Relaxed structures from a DFT study of TiCl4 adsorbed on W(110), with half a layer of O in threefold hollows (2×1)

They can include metastable forms and reference structures, such as a clean host or a free molecule. Learned potentials proposed many of the starting structures, and made any amorphous part.

A slab (Cl4O8TiW64), relaxed in r2SCAN+rVV10 with the first 32 atoms held:
77
Lattice="10.9511 0 0 -3.6504 10.3248 0 0 0 29" pbc="T T F"
W 0.913 1.291 5
W 3.65 1.291 5
W 6.388 1.291 5
W 9.126 1.291 5
W 0 3.872 5
W 2.738 3.872 5
W 5.476 3.872 5
W 8.213 3.872 5
W -0.913 6.453 5
W 1.825 6.453 5
W 4.563 6.453 5
W 7.301 6.453 5
W -1.825 9.034 5
W 0.913 9.034 5
W 3.65 9.034 5
W 6.388 9.034 5
W 0 0 7.235
W 2.738 0 7.235
W 5.476 0 7.235
W 8.213 0 7.235
W -0.913 2.581 7.235
W 1.825 2.581 7.235
W 4.563 2.581 7.235
W 7.301 2.581 7.235
W -1.825 5.162 7.235
W 0.913 5.162 7.235
W 3.65 5.162 7.235
W 6.388 5.162 7.235
W -2.738 7.744 7.235
W 0 7.744 7.235
W 2.738 7.744 7.235
W 5.476 7.744 7.235
W 6.389 9.053 9.447
W 0.905 1.303 9.497
W 3.637 1.307 9.463
W 6.379 1.3 9.501
W 9.107 1.308 9.452
W -0.01 3.877 9.492
W 2.725 3.883 9.473
W 5.453 3.887 9.509
W 8.194 3.879 9.453
W -0.932 6.473 9.495
W 1.815 6.467 9.474
W 4.543 6.459 9.506
W 7.29 6.462 9.453
W -1.832 9.045 9.508
W 0.904 9.045 9.462
W 3.647 9.05 9.496
W 10.863 0.113 11.639
W 5.48 7.732 11.608
W 5.397 0.057 11.668
W 7.316 2.544 11.717
W 1.842 2.561 11.721
W 4.462 2.673 11.678
W 9.937 2.663 11.662
W 0.882 5.122 11.687
W 6.413 5.136 11.699
W 3.533 5.203 11.73
W 8.998 5.246 11.651
W -0.019 7.723 11.689
W 2.584 7.816 11.702
W 8.099 7.81 11.75
W -0.883 10.307 11.712
W 4.579 10.299 11.7
O 1.341 0.906 12.848
O -0.507 6.062 12.838
O 6.827 0.899 12.858
O 0.41 3.474 12.857
O 5.916 3.489 12.855
O 5.104 6.123 12.924
O -1.333 8.683 12.873
O 4.217 8.605 12.951
Cl 2.505 6.345 13.857
Cl 7.076 8.114 14.224
Ti 4.87 7.365 14.545
Cl 5.241 5.671 15.908
Cl 3.995 8.827 15.94

A slab (Cl4O8TiW64), relaxed in r2SCAN+rVV10 with the first 32 atoms held:
77
Lattice="10.9511 0 0 -3.6504 10.3248 0 0 0 29" pbc="T T F"
W 0.913 1.291 5
W 3.65 1.291 5
W 6.388 1.291 5
W 9.126 1.291 5
W 0 3.872 5
W 2.738 3.872 5
W 5.476 3.872 5
W 8.213 3.872 5
W -0.913 6.453 5
W 1.825 6.453 5
W 4.563 6.453 5
W 7.301 6.453 5
W -1.825 9.034 5
W 0.913 9.034 5
W 3.65 9.034 5
W 6.388 9.034 5
W 0 0 7.235
W 2.738 0 7.235
W 5.476 0 7.235
W 8.213 0 7.235
W -0.913 2.581 7.235
W 1.825 2.581 7.235
W 4.563 2.581 7.235
W 7.301 2.581 7.235
W -1.825 5.162 7.235
W 0.913 5.162 7.235
W 3.65 5.162 7.235
W 6.388 5.162 7.235
W -2.738 7.744 7.235
W 0 7.744 7.235
W 2.738 7.744 7.235
W 5.476 7.744 7.235
W 3.635 1.301 9.448
W 0.91 1.302 9.497
W 6.373 1.304 9.495
W 9.112 1.304 9.454
W -0.009 3.872 9.488
W 2.731 3.885 9.461
W 5.454 3.892 9.513
W 8.187 3.879 9.457
W -0.926 6.456 9.494
W 1.824 6.455 9.457
W 4.552 6.469 9.52
W 7.285 6.464 9.465
W -1.826 9.041 9.508
W 0.907 9.036 9.456
W 3.658 9.05 9.488
W 6.388 9.057 9.463
W 5.376 0.093 11.636
W 8.184 0 11.683
W 10.828 0.105 11.696
W 1.833 2.517 11.686
W 4.463 2.647 11.663
W 7.305 2.57 11.717
W 9.93 2.625 11.661
W 0.883 5.085 11.684
W 6.392 5.155 11.738
W 8.988 5.249 11.657
W 0.047 7.707 11.708
W 2.659 7.776 11.69
W 5.506 7.766 11.679
W 8.171 7.795 11.703
W -0.888 10.293 11.696
W 3.456 5.18 11.757
O 6.81 0.924 12.846
O 0.399 3.445 12.833
O -0.504 5.997 12.837
O -1.291 8.648 12.848
O 1.4 0.921 12.863
O 5.879 3.485 12.863
O 4.175 8.684 12.973
O 5.341 6.198 13.147
Cl 7.023 8.735 13.689
Cl 1.576 8.019 13.984
Ti 3.979 7.077 14.074
Cl 2.972 4.933 14.221
Cl 4.319 7.694 16.179

A slab (Cl4O8TiW64), relaxed in r2SCAN+rVV10 with the first 32 atoms held:
77
Lattice="10.9511 0 0 -3.6504 10.3248 0 0 0 29" pbc="T T F"
W 0.913 1.291 5
W 3.65 1.291 5
W 6.388 1.291 5
W 9.126 1.291 5
W 0 3.872 5
W 2.738 3.872 5
W 5.476 3.872 5
W 8.213 3.872 5
W -0.913 6.453 5
W 1.825 6.453 5
W 4.563 6.453 5
W 7.301 6.453 5
W -1.825 9.034 5
W 0.913 9.034 5
W 3.65 9.034 5
W 6.388 9.034 5
W 0 0 7.235
W 2.738 0 7.235
W 5.476 0 7.235
W 8.213 0 7.235
W -0.913 2.581 7.235
W 1.825 2.581 7.235
W 4.563 2.581 7.235
W 7.301 2.581 7.235
W -1.825 5.162 7.235
W 0.913 5.162 7.235
W 3.65 5.162 7.235
W 6.388 5.162 7.235
W -2.738 7.744 7.235
W 0 7.744 7.235
W 2.738 7.744 7.235
W 5.476 7.744 7.235
W 3.635 1.302 9.449
W 0.91 1.302 9.497
W 6.373 1.304 9.496
W 9.111 1.305 9.454
W -0.009 3.872 9.488
W 2.731 3.885 9.461
W 5.454 3.893 9.513
W 8.186 3.88 9.457
W -0.926 6.456 9.494
W 1.823 6.455 9.457
W 4.551 6.469 9.521
W 7.285 6.464 9.465
W -1.826 9.041 9.508
W 0.906 9.036 9.457
W 3.658 9.05 9.488
W 6.388 9.057 9.463
W 5.376 0.093 11.636
W 8.183 0.001 11.683
W 10.828 0.105 11.696
W 1.833 2.518 11.686
W 4.463 2.649 11.664
W 7.305 2.571 11.717
W 9.93 2.625 11.661
W 0.883 5.086 11.683
W 6.393 5.156 11.739
W 8.988 5.25 11.657
W 0.047 7.708 11.709
W 2.659 7.776 11.69
W 5.507 7.767 11.68
W 8.171 7.795 11.703
W -0.888 10.294 11.696
W 3.456 5.179 11.756
O 6.81 0.925 12.846
O 0.399 3.445 12.833
O -0.504 5.997 12.837
O -1.292 8.649 12.849
O 1.4 0.921 12.863
O 5.88 3.486 12.864
O 4.174 8.685 12.974
O 5.342 6.199 13.149
Cl 7.021 8.735 13.689
Cl 1.571 8.022 13.982
Ti 3.977 7.077 14.074
Cl 2.967 4.935 14.222
Cl 4.299 7.689 16.184

A slab (Cl4O8TiW64), relaxed in r2SCAN+rVV10 with the first 32 atoms held:
77
Lattice="10.9511 0 0 -3.6504 10.3248 0 0 0 29" pbc="T T F"
W 0.913 1.291 5
W 3.65 1.291 5
W 6.388 1.291 5
W 9.126 1.291 5
W 0 3.872 5
W 2.738 3.872 5
W 5.476 3.872 5
W 8.213 3.872 5
W -0.913 6.453 5
W 1.825 6.453 5
W 4.563 6.453 5
W 7.301 6.453 5
W -1.825 9.034 5
W 0.913 9.034 5
W 3.65 9.034 5
W 6.388 9.034 5
W 0 0 7.235
W 2.738 0 7.235
W 5.476 0 7.235
W 8.213 0 7.235
W -0.913 2.581 7.235
W 1.825 2.581 7.235
W 4.563 2.581 7.235
W 7.301 2.581 7.235
W -1.825 5.162 7.235
W 0.913 5.162 7.235
W 3.65 5.162 7.235
W 6.388 5.162 7.235
W -2.738 7.744 7.235
W 0 7.744 7.235
W 2.738 7.744 7.235
W 5.476 7.744 7.235
W 0.897 9.045 9.448
W 0.903 1.291 9.488
W 3.644 1.304 9.461
W 6.366 1.311 9.512
W 9.099 1.298 9.457
W -0.014 3.875 9.494
W 2.736 3.874 9.457
W 5.464 3.888 9.521
W 8.198 3.883 9.464
W -0.914 6.46 9.508
W 1.819 6.455 9.457
W 4.571 6.469 9.488
W 7.301 6.476 9.463
W -1.828 9.046 9.497
W 3.635 9.048 9.495
W 6.374 9.048 9.454
W 2.638 7.837 11.636
W 10.842 0.044 11.661
W 5.375 0.067 11.663
W 1.795 2.504 11.683
W 7.305 2.574 11.737
W 9.901 2.669 11.656
W 0.96 5.126 11.709
W 3.57 5.195 11.691
W 6.418 5.185 11.679
W 9.084 5.214 11.703
W 0.024 7.712 11.696
W 5.445 7.745 11.682
W 8.09 7.849 11.696
W -0.905 10.261 11.686
W 4.568 10.314 11.717
W 4.369 2.598 11.757
O 1.311 0.864 12.833
O 0.408 3.415 12.837
O -0.379 6.067 12.849
O 4.071 8.668 12.845
O 6.792 0.904 12.863
O -1.338 8.665 12.863
O 5.087 6.104 12.973
O 6.249 3.616 13.144
Cl 7.934 6.152 13.69
Cl 2.487 5.435 13.987
Ti 4.889 4.496 14.073
Cl 3.889 2.351 14.222
Cl 5.235 5.118 16.175

A slab (Cl4O8TiW64), relaxed in rev-vdW-DF2 with the first 32 atoms held:
77
Lattice="10.9873 0 0 -3.6624 10.3589 0 0 0 29.0957" pbc="T T F"
W 0.916 1.295 5.017
W 3.662 1.295 5.017
W 6.409 1.295 5.017
W 9.156 1.295 5.017
W 0 3.885 5.017
W 2.747 3.885 5.017
W 5.494 3.885 5.017
W 8.24 3.885 5.017
W -0.916 6.474 5.017
W 1.831 6.474 5.017
W 4.578 6.474 5.017
W 7.325 6.474 5.017
W -1.831 9.064 5.017
W 0.916 9.064 5.017
W 3.662 9.064 5.017
W 6.409 9.064 5.017
W 0 0 7.259
W 2.747 0 7.259
W 5.494 0 7.259
W 8.24 0 7.259
W -0.916 2.59 7.259
W 1.831 2.59 7.259
W 4.578 2.59 7.259
W 7.325 2.59 7.259
W -1.831 5.179 7.259
W 0.916 5.179 7.259
W 3.662 5.179 7.259
W 6.409 5.179 7.259
W -2.747 7.77 7.259
W 0 7.77 7.259
W 2.747 7.77 7.259
W 5.494 7.77 7.259
W 0.908 1.307 9.526
W 3.649 1.313 9.492
W 6.399 1.304 9.53
W 9.137 1.314 9.481
W -0.011 3.889 9.521
W 2.733 3.895 9.499
W 5.469 3.899 9.539
W 8.219 3.893 9.483
W -0.936 6.492 9.525
W 1.82 6.489 9.501
W 4.556 6.479 9.532
W 7.312 6.484 9.482
W -1.839 9.073 9.538
W 0.906 9.076 9.49
W 3.658 9.079 9.524
W 6.409 9.085 9.475
W 5.487 7.755 11.64
W 5.41 0.063 11.705
W 10.895 0.118 11.678
W 7.335 2.555 11.749
W 4.474 2.688 11.717
W 9.964 2.679 11.699
W 0.879 5.142 11.72
W 6.43 5.157 11.733
W 9.025 5.271 11.691
W -0.024 7.751 11.722
W 2.588 7.848 11.739
W -0.89 10.345 11.745
W 4.589 10.333 11.732
W 1.842 2.573 11.753
W 3.545 5.222 11.76
W 8.119 7.844 11.783
O 1.347 0.912 12.894
O 6.852 0.903 12.902
O 0.413 3.488 12.902
O 5.94 3.502 12.902
O -0.508 6.085 12.885
O -1.337 8.715 12.915
O 5.12 6.144 12.965
O 4.225 8.638 12.99
Cl 2.512 6.346 13.88
Cl 7.116 8.148 14.29
Ti 4.915 7.396 14.599
Cl 5.267 5.689 15.959
Cl 4.001 8.846 15.995

A slab (Cl4O8TiW64), relaxed in vdW-DF2 with the first 32 atoms held:
77
Lattice="11.2424 0 0 -3.7475 10.5994 0 0 0 29.7714" pbc="T T F"
W 0.937 1.325 5.133
W 3.747 1.325 5.133
W 6.558 1.325 5.133
W 9.369 1.325 5.133
W 0 3.975 5.133
W 2.811 3.975 5.133
W 5.622 3.975 5.133
W 8.431 3.975 5.133
W -0.937 6.625 5.133
W 1.873 6.625 5.133
W 4.684 6.625 5.133
W 7.495 6.625 5.133
W -1.874 9.274 5.133
W 0.937 9.274 5.133
W 3.747 9.274 5.133
W 6.558 9.274 5.133
W 0 0 7.428
W 2.811 0 7.428
W 5.622 0 7.428
W 8.431 0 7.428
W -0.937 2.65 7.428
W 1.873 2.65 7.428
W 4.684 2.65 7.428
W 7.495 2.65 7.428
W -1.874 5.299 7.428
W 0.937 5.299 7.428
W 3.747 5.299 7.428
W 6.558 5.299 7.428
W -2.811 7.95 7.428
W 0 7.95 7.428
W 2.811 7.95 7.428
W 5.622 7.95 7.428
W 0.931 1.333 9.749
W 3.734 1.338 9.715
W 9.341 1.333 9.707
W -0.013 3.977 9.747
W 2.793 3.993 9.733
W 8.407 3.986 9.707
W 1.868 6.628 9.738
W 7.481 6.634 9.701
W -1.876 9.282 9.748
W 0.919 9.286 9.701
W 6.55 9.302 9.687
W 6.545 1.337 9.755
W 5.598 4.001 9.772
W -0.933 6.623 9.75
W 4.684 6.631 9.757
W 3.739 9.288 9.75
W 5.664 7.941 11.943
W 2.691 8.081 11.936
W 5.528 0.072 11.984
W 11.127 0.092 11.973
W 1.887 2.597 12.017
W 7.509 2.619 12.029
W 4.564 2.744 11.985
W 10.178 2.733 11.959
W 6.589 5.286 12.042
W 9.24 5.393 11.965
W 0.032 7.916 12.016
W 8.329 8.048 11.956
W -0.892 10.567 12.021
W 4.708 10.573 12.021
W 0.961 5.268 12.07
W 3.628 5.33 12.076
O 1.378 0.904 13.167
O 7.015 0.925 13.19
O 0.394 3.497 13.172
O 6.071 3.588 13.19
O -0.537 6.226 13.17
O -1.424 8.873 13.165
O 5.214 6.35 13.303
O 4.281 8.76 13.294
Cl 2.437 5.498 14.316
Ti 4.885 7.574 15.014
Cl 6.68 8.885 15.391
Cl 3.182 8.469 16.162
Cl 5.42 5.804 16.296

A slab (Cl4O8TiW64), relaxed in rev-vdW-DF2 with the first 32 atoms held:
77
Lattice="10.9873 0 0 -3.6624 10.3589 0 0 0 29.0957" pbc="T T F"
W 0.916 1.295 5.017
W 3.662 1.295 5.017
W 6.409 1.295 5.017
W 9.156 1.295 5.017
W 0 3.885 5.017
W 2.747 3.885 5.017
W 5.494 3.885 5.017
W 8.24 3.885 5.017
W -0.916 6.474 5.017
W 1.831 6.474 5.017
W 4.578 6.474 5.017
W 7.325 6.474 5.017
W -1.831 9.064 5.017
W 0.916 9.064 5.017
W 3.662 9.064 5.017
W 6.409 9.064 5.017
W 0 0 7.259
W 2.747 0 7.259
W 5.494 0 7.259
W 8.24 0 7.259
W -0.916 2.59 7.259
W 1.831 2.59 7.259
W 4.578 2.59 7.259
W 7.325 2.59 7.259
W -1.831 5.179 7.259
W 0.916 5.179 7.259
W 3.662 5.179 7.259
W 6.409 5.179 7.259
W -2.747 7.77 7.259
W 0 7.77 7.259
W 2.747 7.77 7.259
W 5.494 7.77 7.259
W 0.913 1.307 9.524
W 3.646 1.305 9.477
W 6.394 1.308 9.525
W 9.141 1.31 9.483
W -0.011 3.885 9.515
W 2.738 3.896 9.483
W 5.471 3.903 9.541
W 8.209 3.895 9.488
W -0.931 6.478 9.525
W 1.829 6.479 9.482
W 7.307 6.487 9.496
W -1.832 9.071 9.539
W 0.911 9.066 9.487
W 3.67 9.078 9.518
W 6.41 9.088 9.495
W 4.568 6.489 9.552
W 8.206 0.005 11.716
W 5.391 0.097 11.671
W 10.859 0.118 11.736
W 1.833 2.528 11.718
W 9.956 2.641 11.699
W 4.473 2.658 11.699
W 0.88 5.104 11.711
W 9.009 5.275 11.697
W 0.052 7.736 11.744
W 2.683 7.79 11.733
W 5.516 7.787 11.713
W 8.2 7.832 11.738
W -0.894 10.33 11.729
W 7.321 2.585 11.752
W 3.453 5.193 11.776
W 6.407 5.184 11.79
O 1.414 0.931 12.911
O 6.835 0.932 12.89
O 0.402 3.461 12.877
O 5.895 3.501 12.912
O -0.505 6.018 12.877
O -1.289 8.677 12.893
O 4.194 8.722 13.017
O 5.474 6.272 13.254
Cl 7.065 8.822 13.728
Cl 1.587 8.016 14.018
Ti 4.057 7.101 14.13
Cl 3.069 4.947 14.252
Cl 4.338 7.718 16.248

A slab (Cl4O8TiW64), relaxed in vdW-DF2 with the first 32 atoms held:
77
Lattice="11.2424 0 0 -3.7475 10.5994 0 0 0 29.7714" pbc="T T F"
W 0.937 1.325 5.133
W 3.747 1.325 5.133
W 6.558 1.325 5.133
W 9.369 1.325 5.133
W 0 3.975 5.133
W 2.811 3.975 5.133
W 5.622 3.975 5.133
W 8.431 3.975 5.133
W -0.937 6.625 5.133
W 1.873 6.625 5.133
W 4.684 6.625 5.133
W 7.495 6.625 5.133
W -1.874 9.274 5.133
W 0.937 9.274 5.133
W 3.747 9.274 5.133
W 6.558 9.274 5.133
W 0 0 7.428
W 2.811 0 7.428
W 5.622 0 7.428
W 8.431 0 7.428
W -0.937 2.65 7.428
W 1.873 2.65 7.428
W 4.684 2.65 7.428
W 7.495 2.65 7.428
W -1.874 5.299 7.428
W 0.937 5.299 7.428
W 3.747 5.299 7.428
W 6.558 5.299 7.428
W -2.811 7.95 7.428
W 0 7.95 7.428
W 2.811 7.95 7.428
W 5.622 7.95 7.428
W 3.731 1.337 9.697
W 6.547 1.34 9.749
W 9.354 1.338 9.706
W -0.008 3.977 9.738
W 2.803 3.991 9.703
W 8.401 3.986 9.715
W -0.953 6.633 9.747
W 1.876 6.632 9.701
W 7.48 6.636 9.713
W 0.938 9.278 9.706
W 3.752 9.287 9.749
W 6.563 9.303 9.716
W 0.938 1.34 9.751
W 5.598 3.993 9.767
W 4.674 6.642 9.786
W -1.88 9.285 9.768
W 5.514 0.096 11.939
W 5.657 7.941 11.947
W 11.101 0.118 12.029
W 1.899 2.584 11.993
W 7.515 2.635 12.033
W 4.577 2.72 11.968
W 10.185 2.685 11.976
W 0.912 5.214 11.983
W 9.196 5.406 11.971
W 0.052 7.896 11.974
W 2.702 7.954 12.04
W 8.363 8.017 12.029
W -0.886 10.566 12.005
W 4.673 10.584 11.997
W 3.507 5.317 12.06
W 6.576 5.302 12.075
O -0.514 6.162 13.142
O 7.003 0.931 13.168
O 1.477 0.966 13.187
O 0.403 3.534 13.152
O 6.036 3.572 13.189
O -1.283 8.867 13.156
O 4.34 8.886 13.304
O 5.66 6.464 13.561
Cl 7.338 9.158 14.151
Ti 4.234 7.279 14.511
Cl 3.295 5.034 14.632
Cl 1.824 8.128 14.55
Cl 4.721 7.834 16.634
